Relaxed structures: P6/mmm NbB2(10-11) on I4/mcm CuAl2(110)

6 cells of NbB2(10-11) on 4 of CuAl2(110), with [10-1-2] along [1-10]; the film is strained by +3.1% and −0.8% in the plane and −0.5% along its normal. The learned potential PET-MAD placed the film on the substrate, for up to three pairs of terminations. DFT then relaxed up to 6 Å on each side of the interface, with the rest of the substrate held and the rest of the film rigid, and the same atoms of each slab alone.

The interface (48 Al, 72 B, 24 Cu and 36 Nb atoms), relaxed in r2SCAN+rVV10:
180
Lattice="0 8.4711 0 -9.5824 0 0 0 0 38.4" pbc="T T F"
Al -4.795 2.121 7.407
Al -0.003 2.121 7.407
Al -7.19 6.357 7.407
Al -2.399 6.357 7.407
Cu -8.385 0.002 7.845
Cu -5.988 0 7.842
Cu -3.594 0.002 7.845
Cu -1.197 0 7.842
Cu -8.384 4.236 7.842
Cu -5.989 4.237 7.845
Cu -3.593 4.236 7.842
Cu -1.198 4.237 7.845
Al -7.187 2.119 8.555
Al -2.396 2.119 8.555
Al -4.792 6.355 8.555
Al 0 6.355 8.555
Al -4.792 0.754 9.947
Al -0.001 0.754 9.947
Al -4.793 3.489 9.946
Al -0.002 3.489 9.946
Al -7.188 4.99 9.947
Al -2.397 4.99 9.947
Al -7.188 7.725 9.946
Al -2.397 7.725 9.946
Al -7.186 2.118 11.281
Al -2.395 2.118 11.281
Al -4.791 6.354 11.281
Al 0 6.354 11.281
Cu -8.385 0 12.033
Cu -5.989 0 12.033
Cu -3.593 0 12.033
Cu -1.198 0 12.033
Cu -8.385 4.236 12.033
Cu -5.989 4.236 12.033
Cu -3.593 4.236 12.033
Cu -1.198 4.236 12.033
Al -4.791 2.118 12.803
Al 0 2.118 12.803
Al -7.187 6.353 12.803
Al -2.396 6.353 12.803
Al -7.187 0.822 14.118
Al -2.395 0.782 14.138
Al -7.186 3.484 14.139
Al -9.575 5.028 14.136
Al -4.798 5.028 14.136
Al -4.775 7.709 14.14
Al -0.015 7.709 14.14
Al -2.395 3.475 14.156
Al -4.763 2.153 15.466
Al -0.027 2.154 15.466
Al -2.395 6.343 15.471
Al -7.187 6.414 15.464
Cu -8.37 0.047 16.207
Cu -6.003 0.047 16.206
Cu -8.383 4.287 16.243
Cu -5.99 4.286 16.243
Cu -3.6 0.018 16.27
Cu -1.19 0.019 16.271
Cu -3.597 4.234 16.287
Cu -1.192 4.236 16.287
Al -7.186 2.18 17.146
Al -9.55 6.412 17.185
Al -4.822 6.411 17.182
Al -2.395 2.091 17.306
Al -7.186 5.373 18.141
Al -4.888 0.947 18.155
Al -9.485 0.956 18.154
Al -2.394 7.582 18.171
Al -2.395 4.839 18.336
Al -9.357 3.613 18.377
Al -5.009 3.606 18.37
Al -7.19 7.984 18.471
B -8.789 0.148 20.066
B -5.599 0.148 20.066
B -2.404 0.167 20.113
B -7.195 4.365 20.072
B -3.96 4.43 20.087
B -0.845 4.43 20.087
Nb -7.194 2.037 20.424
Nb -8.786 6.258 20.426
Nb -5.602 6.257 20.426
Nb -3.983 2.031 20.482
Nb -0.822 2.03 20.48
Nb -2.403 6.29 20.55
B -8.794 3.839 20.704
B -5.594 3.839 20.7
B -2.403 3.843 20.73
B -4.006 8.068 20.684
B -0.799 8.068 20.684
B -7.194 8.094 20.751
B -8.788 2.696 22.097
B -5.601 2.696 22.097
B -2.403 2.706 22.137
B -7.194 6.921 22.089
B -4.015 6.945 22.127
B -0.791 6.945 22.126
Nb -8.791 0.302 22.46
Nb -5.597 0.302 22.46
Nb -2.403 0.302 22.477
Nb -7.194 4.536 22.455
Nb -4.004 4.535 22.467
Nb -0.803 4.535 22.468
B -7.194 2.143 22.811
B -4.003 2.143 22.836
B -0.803 2.142 22.835
B -8.789 6.377 22.817
B -5.6 6.377 22.817
B -2.403 6.389 22.863
B -7.194 1.005 24.186
B -4.002 1.007 24.198
B -0.804 1.007 24.198
B -8.79 5.24 24.19
B -5.598 5.24 24.19
B -2.403 5.245 24.205
Nb -8.79 2.847 24.553
Nb -5.599 2.847 24.553
Nb -2.403 2.853 24.57
Nb -7.194 7.082 24.554
Nb -4.005 7.084 24.569
Nb -0.8 7.084 24.568
B -8.791 0.439 24.906
B -5.597 0.439 24.906
B -2.403 0.439 24.906
B -7.194 4.674 24.906
B -4 4.674 24.906
B -0.806 4.674 24.906
B -7.194 3.561 26.288
B -4 3.561 26.288
B -0.806 3.561 26.288
B -8.791 7.797 26.288
B -5.597 7.797 26.288
B -2.403 7.797 26.288
Nb -7.194 1.175 26.633
Nb -4 1.175 26.633
Nb -0.806 1.175 26.633
Nb -8.791 5.41 26.633
Nb -5.597 5.41 26.633
Nb -2.403 5.41 26.633
B -8.791 3.014 26.98
B -5.597 3.014 26.98
B -2.403 3.014 26.98
B -7.194 7.25 26.98
B -4 7.25 26.98
B -0.806 7.25 26.98
B -8.791 1.891 28.371
B -5.597 1.891 28.371
B -2.403 1.891 28.371
B -7.194 6.126 28.371
B -4 6.126 28.371
B -0.806 6.126 28.371
Nb -7.192 3.728 28.69
Nb -3.998 3.728 28.69
Nb -0.804 3.728 28.69
Nb -8.789 7.964 28.69
Nb -5.595 7.964 28.69
Nb -2.401 7.964 28.69
B -7.194 1.316 29.059
B -4 1.316 29.059
B -0.805 1.316 29.059
B -8.791 5.552 29.059
B -5.597 5.552 29.059
B -2.402 5.552 29.059
B -7.193 0.223 30.661
B -3.999 0.223 30.661
B -0.804 0.223 30.661
Nb -8.79 2.05 30.688
Nb -5.596 2.05 30.688
Nb -2.401 2.05 30.688
B -8.79 4.459 30.661
B -5.596 4.459 30.661
B -2.402 4.459 30.661
Nb -7.192 6.285 30.688
Nb -3.998 6.285 30.688
Nb -0.804 6.285 30.688
B -7.192 3.84 31.063
B -3.998 3.84 31.063
B -0.804 3.84 31.063
B -8.789 8.076 31.063
B -5.595 8.076 31.063
B -2.401 8.076 31.063

The strained slab of P6/mmm NbB2(10-11) alone (72 B and 36 Nb atoms), relaxed in r2SCAN+rVV10:
108
Lattice="0 8.4711 0 -9.5824 0 0 0 0 24" pbc="T T F"
B -8.789 0.249 6.525
B -5.595 0.249 6.525
B -2.4 0.249 6.525
B -7.192 4.485 6.525
B -3.997 4.485 6.525
B -0.803 4.485 6.525
Nb -7.192 2.079 6.919
Nb -3.998 2.079 6.919
Nb -0.803 2.079 6.919
B -8.789 3.891 6.884
B -5.595 3.891 6.884
B -2.4 3.891 6.884
Nb -8.789 6.314 6.919
Nb -5.595 6.314 6.919
Nb -2.4 6.314 6.919
B -7.192 8.127 6.884
B -3.997 8.127 6.884
B -0.803 8.127 6.884
B -8.789 2.782 8.527
B -5.595 2.782 8.527
B -2.4 2.782 8.527
B -7.192 7.017 8.527
B -3.997 7.017 8.527
B -0.803 7.017 8.527
Nb -8.789 0.373 8.917
Nb -5.595 0.373 8.917
Nb -2.4 0.373 8.917
Nb -7.192 4.609 8.917
Nb -3.998 4.609 8.917
Nb -0.803 4.609 8.917
B -7.192 2.199 9.228
B -3.997 2.199 9.228
B -0.803 2.199 9.228
B -8.789 6.434 9.228
B -5.595 6.434 9.228
B -2.4 6.434 9.228
B -7.192 1.058 10.603
B -3.997 1.058 10.603
B -0.803 1.058 10.603
B -8.789 5.293 10.603
B -5.595 5.293 10.603
B -2.4 5.293 10.603
Nb -8.789 2.893 10.969
Nb -5.594 2.893 10.969
Nb -2.4 2.893 10.969
Nb -7.192 7.129 10.969
Nb -3.997 7.129 10.969
Nb -0.803 7.129 10.969
B -8.789 0.489 11.309
B -5.595 0.489 11.309
B -2.4 0.489 11.309
B -7.192 4.724 11.309
B -3.998 4.724 11.309
B -0.803 4.724 11.309
B -7.191 3.611 12.691
B -3.997 3.611 12.691
B -0.803 3.611 12.691
B -8.789 7.847 12.691
B -5.594 7.847 12.691
B -2.4 7.847 12.691
Nb -7.191 1.225 13.036
Nb -3.997 1.225 13.036
Nb -0.803 1.225 13.036
Nb -8.788 5.461 13.036
Nb -5.594 5.461 13.036
Nb -2.4 5.461 13.036
B -8.789 3.064 13.383
B -5.594 3.064 13.383
B -2.4 3.064 13.383
B -7.191 7.3 13.383
B -3.997 7.3 13.383
B -0.803 7.3 13.383
B -8.789 1.941 14.774
B -5.595 1.941 14.774
B -2.4 1.941 14.774
B -7.192 6.176 14.774
B -3.997 6.176 14.774
B -0.803 6.176 14.774
Nb -7.189 3.779 15.093
Nb -3.995 3.779 15.093
Nb -0.801 3.779 15.093
Nb -8.786 8.014 15.093
Nb -5.592 8.014 15.093
Nb -2.398 8.014 15.093
B -7.191 1.366 15.462
B -3.997 1.366 15.462
B -0.803 1.366 15.462
B -8.788 5.602 15.462
B -5.594 5.602 15.462
B -2.4 5.602 15.462
B -7.19 0.273 17.064
B -3.996 0.273 17.064
B -0.802 0.273 17.064
Nb -8.787 2.1 17.092
Nb -5.593 2.1 17.092
Nb -2.399 2.1 17.092
B -8.787 4.509 17.064
B -5.593 4.509 17.064
B -2.399 4.509 17.064
Nb -7.19 6.335 17.092
Nb -3.996 6.335 17.092
Nb -0.802 6.335 17.092
B -7.19 3.89 17.466
B -3.995 3.89 17.466
B -0.801 3.89 17.466
B -8.787 8.126 17.466
B -5.593 8.126 17.466
B -2.398 8.126 17.466

The interface (48 Al, 72 B, 24 Cu and 36 Nb atoms), relaxed in r2SCAN+rVV10:
180
Lattice="0 8.4711 0 -9.5824 0 0 0 0 38.4" pbc="T T F"
Al -4.8 0.748 7.381
Al -0.008 0.748 7.381
Al -4.796 3.498 7.38
Al -0.005 3.498 7.38
Al -7.195 4.984 7.381
Al -2.404 4.984 7.381
Al -7.192 7.733 7.38
Al -2.401 7.733 7.38
Al -7.191 2.121 8.631
Al -2.4 2.121 8.631
Al -4.796 6.357 8.631
Al -0.004 6.357 8.631
Cu -8.388 0.005 9.516
Cu -5.993 0.005 9.518
Cu -3.597 0.005 9.516
Cu -1.202 0.005 9.518
Cu -8.389 4.24 9.518
Cu -5.992 4.241 9.516
Cu -3.598 4.24 9.518
Cu -1.201 4.241 9.516
Al -4.797 2.123 10.219
Al -0.006 2.123 10.219
Al -7.192 6.359 10.219
Al -2.401 6.359 10.219
Al -7.19 0.781 11.614
Al -2.399 0.781 11.614
Al -7.189 3.469 11.612
Al -2.398 3.469 11.612
Al -4.794 5.017 11.614
Al -0.003 5.017 11.614
Al -4.793 7.705 11.612
Al -0.002 7.705 11.612
Al -4.791 2.118 12.939
Al 0 2.118 12.939
Al -7.187 6.353 12.939
Al -2.396 6.353 12.939
Cu -5.994 0.018 13.714
Cu -3.589 0.019 13.718
Cu -3.588 4.228 13.72
Cu -1.201 4.23 13.724
Cu -8.392 4.255 13.718
Cu -5.987 4.254 13.714
Cu -8.393 8.463 13.72
Cu -1.198 8.467 13.724
Al -7.198 2.137 14.397
Al -4.782 6.373 14.398
Al -2.389 2.111 14.49
Al -0.009 6.347 14.489
Al -4.791 0.741 15.845
Al -0.036 0.865 15.792
Al -4.822 3.483 15.795
Al -7.192 4.978 15.844
Al -2.366 5.1 15.792
Al -7.161 7.719 15.795
Al -9.58 3.568 15.902
Al -2.404 7.803 15.902
Al -7.223 2.22 17.068
Al -4.765 6.456 17.069
Al -2.38 2.106 17.179
Al -0.026 6.341 17.178
Cu -8.387 0.113 17.76
Cu -3.601 4.349 17.761
Cu -1.117 0.014 18.03
Cu -6.064 0.085 18.047
Cu -1.289 4.249 18.03
Cu -5.925 4.32 18.043
Cu -3.597 0.053 18.195
Al -4.781 2.185 18.2
Cu -8.391 4.289 18.195
Al -7.208 6.42 18.2
Al -0.071 2.19 18.504
Al -2.334 6.426 18.504
B -8.367 3.216 20.093
B -1.968 3.224 20.056
B -5.227 3.255 20.082
B -6.76 7.49 20.081
B -3.621 7.451 20.093
B -0.437 7.46 20.056
Nb -8.385 0.843 20.539
Nb -2.003 0.86 20.513
Nb -3.602 5.079 20.539
Nb -0.402 5.096 20.513
Nb -5.177 0.85 20.558
Nb -6.81 5.085 20.557
B -6.797 2.655 20.726
B -3.577 2.68 20.663
B -8.41 6.916 20.663
B -5.19 6.89 20.726
B -0.404 2.668 20.767
B -2.001 6.904 20.767
B -3.589 1.548 22.148
B -8.398 5.783 22.147
B -6.795 1.536 22.169
B -0.4 1.528 22.165
B -5.193 5.772 22.169
B -2.005 5.764 22.165
Nb -8.389 3.367 22.532
Nb -5.195 3.36 22.523
Nb -1.998 3.372 22.532
Nb -6.793 7.596 22.523
Nb -3.599 7.603 22.532
Nb -0.407 7.607 22.532
B -8.389 0.968 22.871
B -5.192 0.977 22.873
B -2 0.969 22.86
B -6.795 5.212 22.873
B -3.598 5.204 22.871
B -0.405 5.205 22.86
B -6.791 4.073 24.238
B -3.599 4.074 24.242
B -0.404 4.075 24.237
B -8.388 8.309 24.242
B -5.197 8.308 24.238
B -2.001 8.311 24.237
Nb -6.793 1.685 24.613
Nb -3.597 1.683 24.609
Nb -0.404 1.679 24.607
Nb -8.39 5.919 24.609
Nb -5.194 5.92 24.613
Nb -2.001 5.915 24.607
B -8.389 3.508 24.943
B -5.195 3.508 24.943
B -2.001 3.508 24.943
B -6.792 7.744 24.943
B -3.598 7.744 24.943
B -0.404 7.744 24.943
B -8.389 2.395 26.326
B -5.195 2.395 26.326
B -2.001 2.395 26.326
B -6.792 6.63 26.326
B -3.598 6.63 26.326
B -0.404 6.63 26.326
Nb -8.389 0.009 26.671
Nb -5.195 0.009 26.671
Nb -2.001 0.009 26.671
Nb -6.792 4.244 26.671
Nb -3.598 4.244 26.671
Nb -0.404 4.244 26.671
B -6.792 1.848 27.018
B -3.598 1.848 27.018
B -0.404 1.848 27.018
B -8.389 6.083 27.018
B -5.195 6.083 27.018
B -2.001 6.083 27.018
B -6.792 0.724 28.409
B -3.598 0.724 28.409
B -0.404 0.724 28.409
B -8.389 4.96 28.409
B -5.195 4.96 28.409
B -2.001 4.96 28.409
Nb -8.387 2.562 28.727
Nb -5.193 2.562 28.727
Nb -1.999 2.562 28.727
Nb -6.79 6.798 28.727
Nb -3.596 6.798 28.727
Nb -0.402 6.798 28.727
B -8.389 0.15 29.097
B -5.195 0.15 29.097
B -2 0.15 29.097
B -6.792 4.385 29.097
B -3.598 4.385 29.097
B -0.403 4.385 29.097
Nb -6.79 0.884 30.726
Nb -3.596 0.884 30.726
Nb -0.402 0.884 30.726
B -6.791 3.292 30.699
B -3.597 3.292 30.699
B -0.403 3.292 30.699
Nb -8.388 5.119 30.726
Nb -5.193 5.119 30.726
Nb -1.999 5.119 30.726
B -8.388 7.528 30.699
B -5.194 7.528 30.699
B -2 7.528 30.699
B -8.387 2.674 31.101
B -5.193 2.674 31.101
B -1.999 2.674 31.101
B -6.79 6.91 31.101
B -3.596 6.91 31.101
B -0.402 6.91 31.101
